Relaxed crystal structures

Ba3InSe4Br (I4/mcm), relaxed in r2SCAN+rVV10:
{"group": "I4/mcm", "cell": {"a": 8.666, "c": 14.986}, "sites": [["Ba", "4a", 0, 0, 0.25], ["Ba", "8h", 0.1504, 0.6504, 0], ["In", "4b", 0, 0.5, 0.25], ["Se", "16l", 0.1613, 0.6613, 0.3578], ["Br", "4c", 0, 0, 0]]}

BaInS2Cl (Pmc21), relaxed in r2SCAN+rVV10:
{"group": "Pmc2_1", "cell": {"a": 4.261, "b": 9.566, "c": 6.769}, "sites": [["Ba", "2b", 0.5, 0.3499, 0.4], ["In", "2a", 0, 0.1257, -0.0473], ["S", "2a", 0, 0.1152, 0.323], ["S", "2b", 0.5, 0.2506, 0.8679], ["Cl", "2a", 0, 0.4924, 0.1427]]}

BaInS2Cl (C2221), relaxed in r2SCAN+rVV10:
{"group": "C222_1", "cell": {"a": 5.37, "b": 21.058, "c": 5.254}, "sites": [["Ba", "4b", 0, 0.167, 0.25], ["In", "4a", 0.2643, 0, 0], ["S", "4b", 0, 0.5778, 0.25], ["S", "4b", 0, 0.9269, 0.25], ["Cl", "4b", 0, 0.7495, 0.25]]}

BaInS2Br (C2221), relaxed in r2SCAN+rVV10:
{"group": "C222_1", "cell": {"a": 5.438, "b": 21.535, "c": 5.317}, "sites": [["Ba", "4b", 0, 0.1612, 0.25], ["In", "4a", 0.2649, 0, 0], ["S", "4b", 0, 0.5753, 0.25], ["S", "4b", 0, 0.9294, 0.25], ["Br", "4b", 0, 0.7492, 0.25]]}

LiBa2InS4 (C2), relaxed in r2SCAN:
{"group": "C2", "cell": {"a": 7.338, "b": 11.139, "c": 5.551, "beta": 111.09}, "sites": [["Ba", "2a", 0, 0.365, 0], ["Ba", "2b", 0, 0.6528, 0.5], ["In", "2a", 0, -0.0102, 0], ["Li", "2b", 0, 0.0331, 0.5], ["S", "4c", 0.2278, 0.1245, 0.8977], ["S", "4c", 0.2239, 0.8953, 0.396]]}

Ba3In2S5Cl2 (Amm2), relaxed in r2SCAN+rVV10:
{"group": "Amm2", "cell": {"a": 4.249, "b": 23.485, "c": 6.811}, "sites": [["Ba", "2b", 0.5, 0, 0.52], ["Ba", "4e", 0.5, 0.189, 0.4247], ["In", "4d", 0, 0.0958, 0.0081], ["S", "2a", 0, 0, 0.854], ["S", "4d", 0, 0.0908, 0.3688], ["S", "4e", 0.5, 0.1423, 0.8912], ["Cl", "4d", 0, 0.2472, 0.1674]]}

Ba3In2S5Cl2 (Amm2), relaxed in r2SCAN:
{"group": "Amm2", "cell": {"a": 4.247, "b": 23.879, "c": 6.86}, "sites": [["Ba", "2b", 0.5, 0, 0.52], ["Ba", "4e", 0.5, 0.188, 0.4278], ["In", "4d", 0, 0.0943, 0.008], ["S", "2a", 0, 0, 0.8538], ["S", "4d", 0, 0.0904, 0.3667], ["S", "4e", 0.5, 0.14, 0.8903], ["Cl", "4d", 0, 0.247, 0.1699]]}

BaInSe2Cl (Pmc21), relaxed in r2SCAN+rVV10:
{"group": "Pmc2_1", "cell": {"a": 4.387, "b": 9.824, "c": 6.935}, "sites": [["Ba", "2b", 0.5, 0.3631, 0.4], ["In", "2a", 0, 0.1265, -0.0319], ["Se", "2a", 0, 0.1215, 0.3461], ["Se", "2b", 0.5, 0.2585, 0.8757], ["Cl", "2a", 0, 0.4976, 0.1485]]}

BaInSe2Br (C2221), relaxed in r2SCAN+rVV10:
{"group": "C222_1", "cell": {"a": 5.625, "b": 21.92, "c": 5.485}, "sites": [["Ba", "4b", 0, 0.1655, 0.25], ["In", "4a", 0.2665, 0, 0], ["Se", "4b", 0, 0.5792, 0.25], ["Se", "4b", 0, 0.9264, 0.25], ["Br", "4b", 0, 0.7495, 0.25]]}

Ba3In2S5Cl2 (I4/mmm), relaxed in r2SCAN+rVV10:
{"group": "I4/mmm", "cell": {"a": 4.978, "c": 26.926}, "sites": [["Ba", "2b", 0, 0, 0.5], ["Ba", "4e", 0, 0, 0.3241], ["In", "4e", 0, 0, 0.0921], ["S", "2a", 0, 0, 0], ["S", "8g", 0, 0.5, 0.1045], ["Cl", "4e", 0, 0, 0.2087]]}

Ba3In2S5Cl2 (Imm2), relaxed in r2SCAN+rVV10:
{"group": "Imm2", "cell": {"a": 4.279, "b": 26.59, "c": 6.316}, "sites": [["Ba", "2b", 0, 0.5, 0.02], ["Ba", "4d", 0, 0.6738, 0.9319], ["In", "4d", 0, 0.086, 0.0251], ["S", "2a", 0, 0, 0.8768], ["S", "4d", 0, 0.0853, 0.4121], ["S", "4d", 0, 0.6286, 0.4175], ["Cl", "4d", 0, 0.2306, 0.6655]]}
